Relaxed point defects in Ca12Al14O33 (P1)

Each is one defect in a periodic cell, named by the atoms that it adds and removes. Nearby atoms may have rearranged, and its site needn't be the most stable one. Unless it was free, the lattice is the bulk crystal's, which may come from another functional.

Ca in place of one O atom (Al14Ca13O32, charge -1, atomic moments summing to 0.8 μB), loosely relaxed in r2SCAN:
59
Lattice="-10.3686 0.0016 0.0094 -3.4286 -4.8607 -8.4973 -3.4299 -4.909 8.4727" pbc="T T T"
Al -11.231 -5.42 -6.384
O -11.737 -3.765 -6.32
Al -6.16 -4.8 -6.08
O -9.645 -5.737 -5.704
O -12.297 -6.553 -5.555
O -4.587 -5.432 -5.574
Ca -3.413 -3.441 -5.328
O -7.146 -4.927 -4.621
Al -8.867 -5.064 -4.285
O -9.306 -3.38 -4.01
Ca -7.11 -2.659 -4.02
O -14.393 -7.454 -3.766
O -4.86 -3.16 -3.367
O -9.398 -5.997 -2.983
Ca -5.606 -5.643 -2.985
Al -9.697 -2.46 -2.537
O -8.187 -1.567 -2.275
Al -13.524 -7.493 -2.214
O -6.553 -7.495 -2.154
O -11.81 -7.435 -2.145
O -2.845 -1.592 -1.998
Al -4.33 -2.522 -1.831
Al -8.029 -8.227 -1.599
O -14.238 -8.887 -1.383
O -14.267 -6.097 -1.446
Ca -10.637 -5.638 -1.239
O -5.455 -1.304 -1.155
O -10.288 -3.226 -1.107
Al -7.139 -0.829 -1.092
O -9.306 -7.475 -0.568
O -7.401 -9.47 -0.494
O -3.92 -3.466 -0.401
Ca -5.541 -7.864 -0.026
Al -13.941 -5.13 -0.026
Ca -1.515 -1.747 -0.049
O -12.291 -5.374 0.513
O -7.622 -1.279 0.52
Ca -8.734 -3.293 0.676
Al -8.833 -6.97 0.988
O -3.383 -0.606 0.963
Ca -5.134 -2.139 1.139
O -4.598 -5.896 1.173
O -9.606 -5.405 1.306
O -7.151 -6.724 1.358
Al -11.252 -4.886 1.822
O -10.965 -3.132 1.816
Al -6.101 -5.266 1.909
O -9.296 -7.941 2.387
Ca -13.746 -6.853 2.882
Al -10.576 -2.034 3.129
O -11.583 -5.711 3.319
Ca -8.459 -5.666 3.439
O -6.132 -6.119 3.618
Ca -7.095 -2.681 4.396
O -14.126 -6.147 5.124
Ca -12.437 -4.393 5.149
Al -5.442 -5.691 5.172
O -5.669 -4.041 5.655
Ca -7.361 -4.397 7.37

Ca in place of one Al atom (Al13Ca13O33, charge -1), loosely relaxed in r2SCAN:
59
Lattice="-10.3686 0.0016 0.0094 -3.4286 -4.8607 -8.4973 -3.4299 -4.909 8.4727" pbc="T T T"
O -11.869 -3.786 -6.369
Al -11.231 -5.395 -6.337
Al -6.084 -4.89 -6.067
O -9.599 -5.644 -5.745
O -12.176 -6.459 -5.308
O -4.549 -5.352 -5.293
Ca -3.598 -3.268 -5.251
O -7.116 -4.948 -4.64
Al -8.811 -5.154 -4.267
Ca -7.088 -2.491 -4.325
O -9.291 -3.518 -3.919
O -5.024 -3.152 -3.36
Ca -5.526 -5.623 -3.071
O -9.264 -6.227 -3.02
Al -9.52 -2.568 -2.471
O -6.617 -7.455 -2.381
O -7.984 -1.732 -2.283
Al -13.578 -7.591 -2.165
O -11.854 -7.647 -2.118
O -2.917 -1.76 -1.917
Al -8.096 -8.118 -1.766
Al -4.507 -2.511 -1.844
O -14.513 -6.338 -1.342
Ca -10.567 -5.628 -1.228
O -5.434 -1.166 -1.12
O -9.965 -3.337 -1.019
Al -7.145 -0.874 -1.039
O -9.242 -7.479 -0.566
O -4.687 -3.666 -0.551
Al -3.769 -5.103 -0.177
O -12.45 -4.858 -0.205
Ca -1.246 -1.77 -0.192
Ca -5.625 -7.967 -0.084
O -7.621 -1.317 0.575
Ca -8.707 -3.364 0.939
Al -8.786 -6.89 1.004
O -3.23 -0.864 1.027
O -9.616 -5.4 1.111
Ca -5.259 -2.158 1.14
O -7.057 -6.643 1.268
O -4.411 -5.62 1.397
O -10.768 -2.683 1.72
Ca -11.588 -4.704 1.771
Al -6.036 -5.43 2.078
O -9.249 -8.053 2.233
O -6.646 -3.812 2.17
Ca -13.949 -7.033 3.117
Al -10.463 -1.904 3.216
O -12.064 -5.845 3.511
O -5.854 -6.227 3.666
Ca -7.13 -2.805 4.367
O -10.887 -2.731 4.708
Al -5.442 -5.849 5.315
Ca -12.491 -4.524 5.318
O -14.14 -6.302 5.432
O -5.751 -4.174 5.641
O -10.928 -4.124 7.093
Ca -7.231 -4.443 7.554
O -3.918 -4.542 7.794

Al in place of one O atom (Al15Ca12O32, charge +1), relaxed in r2SCAN:
59
Lattice="-10.3686 0.0016 0.0094 -3.4286 -4.8607 -8.4973 -3.4299 -4.909 8.4727" pbc="T T T"
Al -11.348 -5.428 -6.492
O -11.956 -3.814 -6.356
Al -6.154 -4.894 -6.094
O -9.677 -5.486 -5.986
O -4.606 -5.461 -5.435
Ca -3.617 -3.296 -5.301
O -7.178 -4.918 -4.64
Al -8.927 -5.032 -4.5
Ca -7.054 -2.504 -4.306
O -9.373 -3.445 -3.994
O -14.305 -7.579 -3.783
O -9.288 -6.321 -3.375
O -4.988 -3.271 -3.295
Ca -5.465 -5.582 -3.14
Al -9.626 -2.504 -2.532
O -6.863 -7.495 -2.421
O -8.078 -1.658 -2.403
Al -13.596 -7.56 -2.16
O -11.865 -7.589 -2.151
O -2.928 -1.573 -1.977
Al -4.432 -2.502 -1.841
O -14.361 -8.948 -1.403
Al -8.044 -8.393 -1.428
O -14.428 -6.212 -1.412
Ca -10.622 -5.703 -1.291
O -5.506 -1.243 -1.176
O -10.15 -3.352 -1.127
Al -7.211 -0.88 -1.106
O -9.299 -7.532 -0.558
O -4.205 -3.526 -0.448
Al -3.692 -5.139 -0.076
Ca -1.465 -1.88 -0.112
Ca -5.531 -7.877 0.047
O -12.357 -5.207 0.27
O -7.778 -1.385 0.448
Ca -8.845 -3.365 0.814
Al -8.892 -6.923 1.032
O -3.296 -0.779 0.959
O -9.796 -5.445 1.079
O -7.183 -6.696 1.242
O -4.647 -5.793 1.238
Ca -5.124 -2.185 1.21
Al -11.377 -4.91 1.69
O -11.04 -3.151 1.811
Al -6.227 -5.356 2.015
O -9.32 -8.057 2.275
O -8.876 -1.789 2.894
Ca -13.983 -6.951 2.961
O -11.868 -5.73 3.144
Al -10.605 -2.07 3.117
O -5.938 -6.196 3.612
Ca -7.463 -2.915 4.309
Al -4.558 -2.704 4.61
Ca -12.382 -4.511 5.053
Al -5.434 -5.771 5.208
O -14.11 -6.162 5.276
O -5.61 -4.049 5.615
Ca -7.403 -4.455 7.576
O -3.847 -4.704 8.044

Al in place of one O atom (Al15Ca12O32, charge +3), loosely relaxed in r2SCAN:
59
Lattice="-10.3686 0.0016 0.0094 -3.4286 -4.8607 -8.4973 -3.4299 -4.909 8.4727" pbc="T T T"
O -11.854 -3.732 -6.435
Al -11.26 -5.348 -6.347
Al -6.134 -4.831 -6.047
O -9.726 -5.689 -5.538
O -4.57 -5.416 -5.471
Ca -3.528 -3.309 -5.215
O -7.113 -4.956 -4.589
Al -8.808 -5.048 -4.212
Ca -6.997 -2.48 -4.208
O -9.24 -3.383 -3.912
O -14.283 -7.44 -3.683
O -5.021 -3.274 -3.214
Ca -5.432 -5.608 -3.075
O -9.126 -6.139 -2.882
Al -12.134 -3.505 -2.544
Al -9.603 -2.39 -2.52
O -8.074 -1.665 -2.165
Al -13.503 -7.475 -2.095
O -11.779 -7.517 -2.06
Al -8.319 -7.504 -2.099
O -6.594 -7.535 -2.15
O -2.693 -1.899 -2.05
Al -4.431 -2.486 -1.811
O -14.295 -8.882 -1.365
O -10.695 -3.255 -1.424
O -14.339 -6.153 -1.265
O -5.376 -1.142 -1.192
Ca -10.663 -5.73 -1.117
Al -7.091 -0.785 -1.026
Ca -10.681 -9.19 -0.895
O -9.12 -7.494 -0.518
O -4.101 -3.401 -0.332
Ca -5.451 -7.615 -0.025
Al -3.639 -5.053 0.028
Ca -1.936 -2.422 0.271
O -12.315 -4.937 0.438
O -7.515 -1.291 0.586
O -3.311 -0.762 1.029
Al -8.799 -6.868 1.074
O -9.712 -5.376 1.112
Ca -8.634 -3.288 1.128
Ca -5.311 -2.061 1.229
O -7.107 -6.593 1.312
O -4.549 -5.662 1.369
Al -11.252 -4.892 1.853
O -10.95 -3.147 1.975
Al -6.111 -5.39 2.132
O -6.683 -3.758 2.195
O -9.281 -8 2.304
O -8.847 -1.725 2.911
Ca -13.881 -6.954 3
Al -10.537 -1.981 3.214
O -11.798 -5.699 3.274
O -5.887 -6.157 3.698
Ca -7.226 -2.7 4.313
Ca -12.332 -4.366 5.2
O -14.037 -6.007 5.29
Al -5.369 -5.642 5.255
O -5.776 -4.032 5.698

Al in place of one O atom (Al15Ca12O32, charge +5), relaxed in r2SCAN:
59
Lattice="-10.3686 0.0016 0.0094 -3.4286 -4.8607 -8.4973 -3.4299 -4.909 8.4727" pbc="T T T"
Al -11.25 -5.353 -6.532
Al -6.375 -4.853 -5.896
O -9.77 -5.601 -5.593
O -4.85 -5.57 -5.295
Ca -3.503 -3.424 -5.266
O -7.51 -4.612 -4.421
Al -9.283 -4.654 -4.226
O -14.005 -7.528 -3.717
O -9.959 -2.925 -3.718
O -4.913 -3.369 -3.334
O -10.596 -5.214 -3.062
Ca -5.583 -5.584 -3.045
Al -11.256 -3.634 -2.603
O -2.354 -2.514 -2.435
O -6.573 -7.56 -2.276
O -7.929 -1.495 -2.342
Al -9.569 -1.911 -2.216
Al -13.441 -7.465 -2.058
Al -4.259 -2.616 -1.95
Al -8.001 -8.432 -1.916
O -11.736 -7.565 -1.896
O -5.208 -1.185 -1.473
O -14.321 -6.083 -1.396
O -14.217 -8.853 -1.297
O -10.349 -3.086 -1.14
Al -6.902 -0.765 -1.118
Ca -10.557 -5.972 -0.959
Ca -10.783 -9.227 -0.738
O -8.866 -7.755 -0.511
O -3.99 -3.343 -0.382
Ca -5.438 -7.559 -0.064
Al -3.601 -5.015 -0.082
Ca -1.907 -2.429 0.287
O -12.273 -5.019 0.372
O -7.38 -1.372 0.461
Al -8.721 -7.008 1.101
O -9.682 -5.528 1.132
Ca -8.684 -3.324 1.056
O -4.628 -5.574 1.191
O -3.439 -0.833 1.158
Ca -5.314 -2.207 1.305
O -7.071 -6.683 1.465
Al -11.233 -4.957 1.819
O -15.237 -8.629 1.93
O -10.979 -3.221 1.989
Al -6.093 -5.392 2.167
O -9.299 -8.097 2.318
O -6.78 -3.805 2.304
Ca -13.825 -6.884 2.657
O -8.962 -1.599 2.73
O -11.836 -5.75 3.23
Al -10.599 -1.994 3.183
O -5.487 -6.192 3.629
Ca -10.246 -7.231 4.259
Ca -7.468 -2.654 4.348
Ca -12.144 -4.27 5.068
Al -5.336 -5.804 5.277
O -5.998 -4.258 5.755
O -14.122 -5.417 6.118

Al in place of one O atom (Al15Ca12O32, charge -1, atomic moments summing to 0.6 μB), loosely relaxed in r2SCAN:
59
Lattice="-10.3686 0.0016 0.0094 -3.4286 -4.8607 -8.4973 -3.4299 -4.909 8.4727" pbc="T T T"
Al -11.326 -5.408 -6.426
O -11.967 -3.812 -6.331
Al -6.17 -4.93 -6.038
O -9.663 -5.467 -5.914
O -4.607 -5.492 -5.391
Ca -3.618 -3.316 -5.276
O -7.168 -4.896 -4.58
Al -8.918 -5.045 -4.39
Ca -7.031 -2.514 -4.276
O -9.254 -3.35 -4.044
O -4.969 -3.254 -3.268
O -9.676 -5.94 -3.147
Ca -5.564 -5.673 -3.071
Al -9.582 -2.542 -2.518
O -8.055 -1.648 -2.331
O -11.813 -7.7 -2.067
Al -13.532 -7.577 -2.138
O -6.54 -7.458 -2.078
O -2.95 -1.477 -1.996
Al -4.408 -2.476 -1.83
Al -7.993 -8.254 -1.594
O -14.228 -6.104 -1.502
O -14.323 -8.918 -1.311
Ca -10.663 -5.685 -1.212
O -10.152 -3.327 -1.088
O -5.475 -1.227 -1.127
Al -7.179 -0.854 -1.057
O -9.243 -7.461 -0.605
O -4.049 -3.463 -0.429
Al -3.64 -5.119 -0.079
Ca -1.517 -1.901 -0.109
Ca -5.574 -7.85 0.042
O -12.346 -5.223 0.411
O -7.736 -1.355 0.503
Ca -8.801 -3.365 0.802
Al -8.861 -6.932 1.025
O -3.333 -0.815 1.022
O -4.647 -5.889 1.133
Ca -5.245 -2.142 1.149
O -9.758 -5.446 1.152
O -7.175 -6.707 1.348
Al -11.324 -4.893 1.784
O -10.999 -3.137 1.825
Al -6.139 -5.355 2.031
O -9.333 -8.093 2.246
O -8.854 -1.779 2.928
Ca -13.92 -6.873 2.981
O -11.765 -5.711 3.243
Al -10.575 -2.085 3.159
O -5.915 -6.265 3.627
Al -4.462 -3.437 3.716
Ca -7.304 -2.721 4.419
O -10.799 -2.791 4.735
Al -5.384 -5.761 5.199
Ca -12.377 -4.491 5.169
O -14.097 -6.235 5.318
O -5.446 -3.985 5.402
Ca -7.264 -4.456 7.638
O -4.113 -4.741 7.913

Al in place of one O atom (Al15Ca12O32, charge -3), loosely relaxed in r2SCAN:
59
Lattice="-10.3686 0.0016 0.0094 -3.4286 -4.8607 -8.4973 -3.4299 -4.909 8.4727" pbc="T T T"
Al -11.258 -5.388 -6.408
O -11.829 -3.764 -6.296
Al -6.064 -5.048 -6.086
O -9.61 -5.634 -5.864
O -12.252 -6.545 -5.543
O -4.508 -5.506 -5.378
Ca -3.598 -3.31 -5.241
O -7.128 -5.164 -4.651
Al -8.872 -5.092 -4.378
Ca -6.845 -2.732 -4.152
O -9.168 -3.369 -4.097
O -14.38 -7.499 -3.711
O -4.891 -3.465 -3.164
O -9.582 -6.024 -3.146
Ca -5.421 -5.741 -3.095
Al -9.527 -2.576 -2.547
O -8.016 -1.694 -2.347
Al -13.485 -7.589 -2.195
O -11.772 -7.676 -2.138
O -6.589 -7.39 -2.098
O -2.886 -1.642 -2.038
Al -4.352 -2.567 -1.794
Al -8.043 -8.149 -1.516
O -14.127 -6.142 -1.455
O -14.261 -8.941 -1.373
Ca -10.659 -5.727 -1.239
O -10.043 -3.394 -1.12
O -5.438 -1.325 -1.094
Al -7.129 -0.871 -1.101
O -9.27 -7.39 -0.429
O -4.051 -3.54 -0.381
Ca -1.343 -1.79 -0.241
Ca -15.915 -7.955 0.02
Al -13.919 -5.165 -0.026
O -12.245 -5.243 0.454
O -7.726 -1.266 0.482
Ca -8.733 -3.323 0.949
O -3.236 -0.865 0.941
O -4.65 -5.905 1.1
Ca -5.127 -2.196 1.159
Al -8.889 -6.823 1.269
O -7.097 -6.829 1.277
O -11.15 -2.877 1.64
O -6.549 -3.804 1.895
Al -6.158 -5.494 1.971
Al -11.659 -4.6 2.037
O -9.238 -8.247 2.273
Ca -13.915 -6.791 2.961
O -13.101 -4.62 3.063
Al -10.51 -2.172 3.141
Al -9.438 -5.154 3.207
O -5.76 -6.141 3.588
Ca -7.202 -2.889 4.267
Al -5.374 -5.721 5.226
Ca -12.5 -4.4 5.191
O -14.089 -6.261 5.372
O -5.625 -4.057 5.697
Ca -7.245 -4.458 7.524
O -3.94 -4.613 7.939

Al in place of one O atom (Al15Ca12O32, charge +2, atomic moments summing to 0.3 μB), loosely relaxed in r2SCAN:
59
Lattice="-10.3686 0.0016 0.0094 -3.4286 -4.8607 -8.4973 -3.4299 -4.909 8.4727" pbc="T T T"
O -11.871 -3.738 -6.473
Al -11.263 -5.344 -6.35
Al -6.112 -4.841 -6.046
O -9.726 -5.67 -5.542
O -4.539 -5.386 -5.455
Ca -3.494 -3.271 -5.19
O -7.097 -4.999 -4.592
Al -8.797 -5.043 -4.214
Ca -6.995 -2.471 -4.199
O -9.177 -3.366 -3.932
O -14.27 -7.425 -3.685
O -5.025 -3.259 -3.205
Ca -5.396 -5.589 -3.068
O -9.148 -6.135 -2.889
Al -12.121 -3.597 -2.619
Al -9.624 -2.388 -2.542
O -6.6 -7.496 -2.154
O -8.073 -1.695 -2.153
O -11.775 -7.572 -2.058
Al -13.498 -7.485 -2.091
Al -8.326 -7.495 -2.105
O -2.724 -1.844 -2.008
Al -4.413 -2.499 -1.792
O -14.311 -8.899 -1.389
O -10.64 -3.27 -1.409
O -14.362 -6.203 -1.234
O -5.38 -1.152 -1.177
Ca -10.726 -5.719 -1.109
Al -7.095 -0.796 -1.035
Ca -10.631 -9.24 -0.92
O -9.121 -7.493 -0.52
O -4.157 -3.417 -0.297
Ca -5.467 -7.613 -0.03
Al -3.636 -5.063 0.021
Ca -1.937 -2.495 0.194
O -12.334 -4.969 0.512
O -7.519 -1.278 0.583
O -3.273 -0.785 1.029
Al -8.811 -6.867 1.075
O -9.717 -5.371 1.128
Ca -8.661 -3.268 1.072
Ca -5.307 -2.041 1.221
O -7.12 -6.583 1.311
O -4.562 -5.673 1.366
Al -11.248 -4.885 1.889
O -10.956 -3.131 1.97
Al -6.124 -5.358 2.106
O -6.706 -3.729 2.144
O -9.295 -8.004 2.301
O -8.839 -1.732 2.901
Ca -13.959 -6.982 3.057
Al -10.531 -1.969 3.209
O -11.762 -5.674 3.327
O -5.918 -6.07 3.688
Ca -7.222 -2.714 4.308
Ca -12.331 -4.347 5.202
O -14.002 -5.931 5.32
Al -5.358 -5.674 5.268
O -5.753 -4.034 5.688

Al in place of one O atom (Al15Ca12O32, charge +4, atomic moments summing to 0.4 μB), loosely relaxed in r2SCAN:
59
Lattice="-10.3686 0.0016 0.0094 -3.4286 -4.8607 -8.4973 -3.4299 -4.909 8.4727" pbc="T T T"
O -11.853 -3.735 -6.392
Al -11.256 -5.353 -6.341
Al -6.155 -4.826 -6.047
O -9.721 -5.704 -5.538
O -4.588 -5.434 -5.502
Ca -3.566 -3.313 -5.293
O -7.112 -4.925 -4.574
Al -8.806 -5.055 -4.217
Ca -6.98 -2.48 -4.212
O -9.284 -3.399 -3.932
O -14.301 -7.444 -3.684
O -4.916 -3.309 -3.235
Ca -5.453 -5.635 -3.081
O -9.124 -6.128 -2.872
Al -12.138 -3.32 -2.485
Al -9.583 -2.413 -2.535
O -8.069 -1.691 -2.161
Al -13.507 -7.477 -2.105
O -11.782 -7.483 -2.076
Al -8.317 -7.496 -2.093
O -6.593 -7.545 -2.144
O -2.706 -1.871 -2.066
Al -4.454 -2.483 -1.808
O -10.713 -3.32 -1.473
O -14.297 -8.881 -1.364
O -14.308 -6.12 -1.299
O -5.393 -1.144 -1.211
Ca -10.643 -5.748 -1.092
Al -7.105 -0.787 -1.02
Ca -10.712 -9.17 -0.886
O -9.126 -7.498 -0.517
O -4.061 -3.39 -0.349
Ca -5.444 -7.616 -0.027
Al -3.628 -5.049 0.024
O -12.305 -4.921 0.434
Ca -1.949 -2.392 0.355
O -7.527 -1.298 0.592
O -3.348 -0.753 1.034
Al -8.799 -6.87 1.071
O -9.707 -5.379 1.112
Ca -8.614 -3.305 1.176
Ca -5.321 -2.071 1.236
O -7.105 -6.608 1.314
O -4.55 -5.671 1.347
Al -11.244 -4.898 1.857
O -10.929 -3.157 1.98
Al -6.103 -5.408 2.131
O -6.665 -3.776 2.22
O -9.281 -7.999 2.303
O -8.848 -1.706 2.948
Ca -13.852 -6.949 2.965
Al -10.541 -1.986 3.219
O -11.798 -5.708 3.277
O -5.863 -6.199 3.694
Ca -7.219 -2.702 4.313
Al -5.373 -5.596 5.225
Ca -12.34 -4.37 5.2
O -14.069 -6.056 5.318
O -5.788 -4.013 5.696

Al in place of one O atom (Al15Ca12O32, charge -2, atomic moments summing to 0.4 μB), loosely relaxed in r2SCAN:
59
Lattice="-10.3686 0.0016 0.0094 -3.4286 -4.8607 -8.4973 -3.4299 -4.909 8.4727" pbc="T T T"
Al -11.263 -5.406 -6.399
O -11.866 -3.795 -6.258
Al -6.085 -4.975 -6.09
O -9.606 -5.624 -5.87
O -4.517 -5.456 -5.424
Ca -3.599 -3.278 -5.229
O -7.124 -5.11 -4.643
Al -8.874 -5.077 -4.383
O -9.169 -3.357 -4.088
Ca -6.871 -2.706 -4.132
O -14.373 -7.503 -3.751
O -9.566 -6.021 -3.151
O -4.915 -3.444 -3.16
Ca -5.43 -5.735 -3.088
Al -9.533 -2.57 -2.533
O -8.018 -1.69 -2.341
O -11.768 -7.687 -2.168
Al -13.482 -7.586 -2.22
O -6.58 -7.4 -2.094
O -2.884 -1.646 -2.028
Al -4.349 -2.573 -1.778
Al -8.042 -8.157 -1.525
O -14.101 -6.12 -1.497
O -14.26 -8.933 -1.388
Ca -10.683 -5.727 -1.273
O -10.034 -3.397 -1.102
O -5.441 -1.33 -1.085
Al -7.13 -0.863 -1.096
O -9.274 -7.378 -0.456
O -4.026 -3.546 -0.368
Ca -1.354 -1.809 -0.191
Ca -15.925 -7.997 0.034
Al -13.911 -5.184 -0.036
O -12.238 -5.284 0.463
O -7.752 -1.254 0.479
Ca -8.713 -3.329 0.93
O -3.234 -0.838 0.954
O -4.64 -5.936 1.085
Al -8.875 -6.807 1.207
Ca -5.111 -2.196 1.165
O -7.097 -6.826 1.277
O -11.053 -2.975 1.708
O -6.545 -3.811 1.871
Al -6.136 -5.494 1.955
Al -11.684 -4.666 2.052
O -9.278 -8.162 2.286
O -8.817 -1.735 2.947
Ca -13.947 -6.821 2.977
O -13.108 -4.657 3.075
Al -10.526 -2.086 3.138
Al -9.397 -5.172 3.217
O -5.775 -6.133 3.588
Ca -7.16 -2.89 4.277
Al -5.376 -5.726 5.232
Ca -12.517 -4.399 5.202
O -14.095 -6.265 5.378
O -5.623 -4.06 5.691
Ca -7.246 -4.465 7.505
O -3.965 -4.623 7.95

Al in place of one Ca atom (Al15Ca11O33, charge +1), loosely relaxed in r2SCAN:
59
Lattice="-10.3686 0.0016 0.0094 -3.4286 -4.8607 -8.4973 -3.4299 -4.909 8.4727" pbc="T T T"
Al -11.276 -5.389 -6.453
O -11.98 -3.796 -6.45
O -9.571 -5.275 -6.052
Al -6.139 -4.925 -6.065
O -4.567 -5.438 -5.421
Ca -3.621 -3.321 -5.295
O -7.162 -5.02 -4.619
Al -8.921 -5.101 -4.449
Ca -7.055 -2.509 -4.333
O -9.277 -3.475 -3.884
O -14.361 -7.523 -3.748
O -9.705 -6.298 -3.467
O -4.997 -3.209 -3.339
Ca -5.454 -5.635 -3.061
O -11.741 -7.92 -2.606
Al -9.515 -2.479 -2.454
O -7.985 -1.603 -2.39
Al -13.452 -7.625 -2.243
O -6.604 -7.441 -2.249
O -2.86 -1.699 -1.883
Al -4.445 -2.512 -1.848
Al -8.067 -8.171 -1.678
O -14.272 -8.925 -1.365
O -14.131 -6.242 -1.354
Ca -10.607 -5.518 -1.304
O -5.41 -1.185 -1.133
Al -7.122 -0.855 -1.076
O -9.983 -3.287 -1.001
O -9.261 -7.314 -0.657
O -7.545 -9.432 -0.566
O -4.482 -3.613 -0.492
Ca -5.626 -7.884 -0.065
Al -3.685 -5.089 -0.026
Ca -1.339 -1.838 -0.043
O -12.345 -4.936 0.292
O -7.64 -1.428 0.496
Al -8.879 -6.864 1.005
O -3.269 -0.903 1.026
Ca -8.735 -3.369 1.106
Ca -5.225 -2.083 1.141
O -9.818 -5.413 1.167
O -7.209 -6.43 1.366
O -4.602 -5.566 1.422
Al -11.381 -4.825 1.752
O -10.959 -3.095 1.902
O -9.318 -8.085 2.185
Al -6.132 -5.373 2.314
O -6.742 -3.784 2.917
Ca -13.934 -7.048 3.017
O -8.791 -1.724 2.957
O -11.95 -5.671 3.165
Al -10.504 -2.007 3.197
O -5.816 -6.355 3.74
Al -6.975 -3 4.615
Ca -12.4 -4.441 5.163
Al -5.381 -5.822 5.331
O -14.043 -6.155 5.37
O -5.758 -4.09 5.582
Ca -7.189 -4.506 7.599
